Relaxed structures: P63/mmc Nb2AlC(0001) on Ibam SiSe2(110)

16 cells of Nb2AlC(0001) on 4 of SiSe2(110), with [11-20] along [1-11]; the film is strained by +4.2% and −4.0% in the plane and +0.1% along its normal. The learned potential PET-MAD placed the film on the substrate, for up to three pairs of terminations. DFT then relaxed up to 6 Å on each side of the interface, with the rest of the substrate held and the rest of the film rigid, and the same atoms of each slab alone.

The interface (32 Al, 32 C, 64 Nb, 64 Se and 32 Si atoms), relaxed in r2SCAN+rVV10:
224
Lattice="2.9254 5.68 0 -17.5523 11.3601 0 0 0 46.08" pbc="T T F"
Se -0.018 3.573 6.865
Se -8.794 9.253 6.865
Se -2.943 9.253 6.865
Se -11.719 14.933 6.865
Se -2.945 5.561 8.205
Se -11.721 11.241 8.205
Se -5.87 11.241 8.205
Se -14.646 16.921 8.205
Si -4.407 3.853 8.589
Si -1.481 3.853 8.588
Si 1.444 3.853 8.589
Si -13.183 9.533 8.589
Si -10.257 9.533 8.588
Si -7.332 9.533 8.589
Si -4.406 9.533 8.588
Si -13.182 15.213 8.588
Se -2.946 2.138 8.94
Se -11.722 7.819 8.94
Se -5.872 7.819 8.94
Se -14.648 13.498 8.94
Se -5.869 4.134 10.316
Se -0.018 4.134 10.316
Se -14.645 9.814 10.316
Se -8.794 9.814 10.316
Se 0 0.337 11.985
Se -8.776 6.017 11.985
Se -2.925 6.017 11.985
Se -11.701 11.697 11.985
Se -2.925 2.368 13.25
Se -11.701 8.048 13.25
Se -5.851 8.048 13.25
Se -14.627 13.728 13.25
Si -7.313 6.354 13.706
Si -4.388 6.354 13.706
Si -1.463 6.354 13.706
Si 1.463 6.354 13.706
Si -16.09 12.034 13.706
Si -13.164 12.034 13.706
Si -10.239 12.034 13.706
Si -7.313 12.034 13.706
Se -5.851 4.661 14.162
Se 0 4.661 14.162
Se -14.627 10.341 14.162
Se -8.776 10.341 14.162
Se 0 1.011 15.427
Se -8.776 6.691 15.427
Se -2.925 6.691 15.427
Se -11.701 12.371 15.427
Se -2.925 2.84 17.084
Se -11.701 8.52 17.084
Se -5.851 8.52 17.084
Se -14.627 14.2 17.084
Se -5.851 4.871 18.349
Se 0 4.871 18.349
Se -14.627 10.551 18.349
Se -8.776 10.551 18.349
Si -4.388 3.177 18.805
Si -1.463 3.177 18.805
Si 1.463 3.177 18.805
Si -13.164 8.857 18.805
Si -10.239 8.857 18.805
Si -7.313 8.857 18.805
Si -4.388 8.857 18.805
Si -13.164 14.537 18.805
Se 0 1.484 19.261
Se -8.776 7.164 19.261
Se -2.925 7.164 19.261
Se -11.701 12.844 19.261
Se -2.925 3.514 20.526
Se -11.701 9.194 20.526
Se -5.851 9.194 20.526
Se -14.627 14.874 20.526
Se -14.991 10.834 22.3
Se -8.601 11.615 22.299
Se 1.979 6.283 22.686
Se -8.173 6.824 22.661
Se -12.043 12.816 23.007
Se -5.321 4.821 23.359
Se -1.632 5.962 23.408
Si 0.34 4.638 23.481
Si -4.797 10.416 23.499
Si -10.49 11.002 23.499
Si -10.207 7.118 23.809
Si -16.675 11.251 23.766
Si -13.719 11.714 23.973
Se -15.549 12.916 25.054
Se -1.682 3.075 25.531
Si -2.3 5.411 25.526
Se -12.838 10.097 25.463
Se -13.368 15.318 25.543
Si -5.143 4.733 25.599
Se -3.793 7.707 25.601
Se -6.834 10.909 25.638
Se 1.01 5.407 25.731
Se -7.128 7.482 25.724
Se -10.053 12.15 25.688
Nb -14.764 10.793 27.388
Nb -3.539 4.09 27.494
Nb -5.276 6.612 27.524
Nb -11.657 11.198 27.528
Nb -1.959 1.577 27.611
Nb -0.514 4.445 27.574
Nb -8.36 6.223 27.578
Nb -2.172 6.905 27.595
Nb -9.959 8.714 27.62
Nb -6.873 9.123 27.631
Nb -3.689 9.391 27.565
Nb -8.493 11.542 27.63
Nb -16.344 13.283 27.622
Nb -13.286 13.66 27.606
Nb -10.17 14.053 27.573
Nb -14.923 16.136 27.586
C -0.32 0.884 28.79
C 1.122 3.711 28.797
C -6.74 5.525 28.799
C -3.626 5.865 28.776
C -0.528 6.203 28.829
C -11.472 7.674 28.782
C -8.387 8.018 28.83
C -5.274 8.375 28.809
C -2.144 8.745 28.796
C -13.174 10.131 28.78
C -10.033 10.473 28.793
C -14.78 12.587 28.783
C -11.661 12.983 28.781
C -13.296 15.429 28.801
C -2.003 3.365 28.858
C -6.91 10.86 28.918
Nb -3.497 2.312 30.048
Nb -5.12 4.825 30.027
Nb -3.674 7.646 30.046
Nb -11.542 9.439 30.041
Nb -16.27 11.535 30.026
Nb -13.156 11.902 30.039
Nb -11.695 14.749 30.038
Nb -0.372 2.662 30.058
Nb -2.016 5.161 30.064
Nb 1.088 5.491 30.074
Nb -9.892 6.967 30.075
Nb -6.763 7.306 30.062
Nb -8.434 9.793 30.084
Nb -5.289 10.145 30.066
Nb -10.071 12.274 30.063
Nb -14.807 14.38 30.052
Al -1.842 1.629 32.294
Al -3.487 4.114 32.294
Al -0.379 4.469 32.294
Al -8.241 6.244 32.294
Al -5.133 6.599 32.294
Al -2.025 6.954 32.294
Al -9.887 8.729 32.294
Al -6.778 9.084 32.294
Al -3.67 9.439 32.294
Al -14.64 10.859 32.294
Al -11.532 11.214 32.294
Al -8.424 11.569 32.294
Al -16.286 13.344 32.294
Al -13.178 13.699 32.294
Al -10.069 14.054 32.294
Al -14.823 16.184 32.294
Nb -3.447 2.332 34.527
Nb -0.339 2.687 34.527
Nb -5.093 4.817 34.527
Nb -1.984 5.172 34.527
Nb 1.124 5.527 34.527
Nb -9.846 6.947 34.527
Nb -6.738 7.302 34.527
Nb -3.63 7.657 34.527
Nb -11.492 9.432 34.527
Nb -8.384 9.787 34.527
Nb -5.276 10.142 34.527
Nb -16.246 11.562 34.527
Nb -13.137 11.917 34.527
Nb -10.029 12.272 34.527
Nb -14.783 14.402 34.527
Nb -11.675 14.757 34.527
C -0.294 0.91 35.778
C -1.939 3.396 35.778
C 1.169 3.751 35.778
C -6.693 5.526 35.778
C -3.585 5.881 35.778
C -0.476 6.236 35.778
C -11.447 7.656 35.778
C -8.338 8.011 35.778
C -5.23 8.366 35.778
C -2.122 8.721 35.778
C -13.092 10.141 35.778
C -9.984 10.496 35.778
C -6.876 10.851 35.778
C -14.738 12.626 35.778
C -11.63 12.981 35.778
C -13.275 15.466 35.778
Nb -1.894 1.617 37.017
Nb -3.539 4.102 37.017
Nb -0.431 4.457 37.017
Nb -8.293 6.232 37.017
Nb -5.185 6.587 37.017
Nb -2.076 6.942 37.017
Nb -9.938 8.717 37.017
Nb -6.83 9.072 37.017
Nb -3.722 9.427 37.017
Nb -14.692 10.847 37.017
Nb -11.584 11.202 37.017
Nb -8.476 11.557 37.017
Nb -16.338 13.332 37.017
Nb -13.23 13.687 37.017
Nb -10.121 14.042 37.017
Nb -14.875 16.172 37.017
Al -3.503 2.318 39.239
Al -0.395 2.673 39.239
Al -5.148 4.803 39.239
Al -2.04 5.158 39.239
Al 1.068 5.513 39.239
Al -9.902 6.933 39.239
Al -6.794 7.288 39.239
Al -3.685 7.643 39.239
Al -11.547 9.418 39.239
Al -8.439 9.773 39.239
Al -5.331 10.128 39.239
Al -16.301 11.548 39.239
Al -13.193 11.903 39.239
Al -10.085 12.258 39.239
Al -14.839 14.388 39.239
Al -11.73 14.743 39.239

The strained slab of P63/mmc Nb2AlC(0001) alone (32 Al, 32 C and 64 Nb atoms), relaxed in r2SCAN+rVV10:
128
Lattice="2.9254 5.68 0 -17.5523 11.3601 0 0 0 25.6" pbc="T T F"
Nb -1.955 1.59 6.977
Nb -3.6 4.075 6.977
Nb -0.492 4.43 6.977
Nb -8.354 6.205 6.977
Nb -5.246 6.56 6.977
Nb -2.138 6.915 6.977
Nb -10 8.69 6.977
Nb -6.891 9.045 6.977
Nb -3.783 9.4 6.977
Nb -14.753 10.82 6.977
Nb -11.645 11.175 6.977
Nb -8.537 11.53 6.977
Nb -16.399 13.305 6.977
Nb -13.291 13.66 6.977
Nb -10.182 14.015 6.977
Nb -14.936 16.145 6.977
C -0.354 0.88 8.155
C -1.999 3.365 8.156
C 1.109 3.72 8.156
C -6.753 5.495 8.156
C -3.645 5.85 8.155
C -0.537 6.205 8.155
C -11.507 7.625 8.155
C -8.399 7.98 8.155
C -5.29 8.335 8.155
C -2.182 8.69 8.156
C -13.152 10.11 8.155
C -10.044 10.465 8.155
C -6.936 10.82 8.155
C -14.798 12.595 8.155
C -11.69 12.95 8.155
C -13.335 15.435 8.155
Nb -3.508 2.299 9.413
Nb -0.399 2.654 9.413
Nb -5.153 4.784 9.413
Nb -2.045 5.139 9.413
Nb 1.063 5.494 9.413
Nb -9.907 6.914 9.413
Nb -6.799 7.269 9.413
Nb -3.69 7.624 9.413
Nb -11.552 9.399 9.413
Nb -8.444 9.754 9.413
Nb -5.336 10.109 9.413
Nb -16.306 11.529 9.413
Nb -13.198 11.884 9.413
Nb -10.09 12.239 9.413
Nb -14.843 14.369 9.413
Nb -11.735 14.724 9.413
Al -1.866 1.608 11.66
Al -3.511 4.093 11.66
Al -0.403 4.448 11.66
Al -8.265 6.223 11.66
Al -5.157 6.578 11.66
Al -2.048 6.933 11.66
Al -9.91 8.708 11.66
Al -6.802 9.063 11.66
Al -3.694 9.418 11.66
Al -14.664 10.838 11.66
Al -11.556 11.194 11.66
Al -8.448 11.549 11.66
Al -16.31 13.323 11.66
Al -13.202 13.678 11.66
Al -10.093 14.034 11.66
Al -14.847 16.163 11.66
Nb -3.471 2.311 13.893
Nb -0.363 2.666 13.893
Nb -5.117 4.796 13.893
Nb -2.008 5.151 13.893
Nb 1.1 5.506 13.893
Nb -9.87 6.926 13.893
Nb -6.762 7.281 13.893
Nb -3.654 7.636 13.893
Nb -11.516 9.411 13.893
Nb -8.408 9.766 13.893
Nb -5.299 10.121 13.893
Nb -16.27 11.541 13.893
Nb -13.161 11.896 13.893
Nb -10.053 12.251 13.893
Nb -14.807 14.381 13.893
Nb -11.699 14.736 13.893
C -0.318 0.89 15.145
C -1.963 3.375 15.145
C 1.145 3.73 15.145
C -6.717 5.505 15.145
C -3.609 5.86 15.145
C -0.5 6.215 15.145
C -11.471 7.635 15.145
C -8.362 7.99 15.145
C -5.254 8.345 15.145
C -2.146 8.7 15.145
C -13.116 10.12 15.145
C -10.008 10.475 15.145
C -6.9 10.83 15.145
C -14.762 12.605 15.145
C -11.653 12.96 15.145
C -13.299 15.445 15.145
Nb -1.918 1.597 16.383
Nb -3.563 4.082 16.383
Nb -0.455 4.437 16.383
Nb -8.317 6.212 16.383
Nb -5.209 6.567 16.383
Nb -2.1 6.922 16.383
Nb -9.962 8.697 16.383
Nb -6.854 9.052 16.383
Nb -3.746 9.407 16.383
Nb -14.716 10.827 16.383
Nb -11.608 11.182 16.383
Nb -8.5 11.537 16.383
Nb -16.362 13.312 16.383
Nb -13.253 13.667 16.383
Nb -10.145 14.022 16.383
Nb -14.899 16.152 16.383
Al -3.527 2.298 18.606
Al -0.418 2.653 18.606
Al -5.172 4.783 18.606
Al -2.064 5.138 18.606
Al 1.044 5.493 18.606
Al -9.926 6.913 18.606
Al -6.818 7.268 18.606
Al -3.709 7.623 18.606
Al -11.571 9.398 18.606
Al -8.463 9.753 18.606
Al -5.355 10.108 18.606
Al -16.325 11.528 18.606
Al -13.217 11.883 18.606
Al -10.109 12.238 18.606
Al -14.862 14.368 18.606
Al -11.754 14.723 18.606
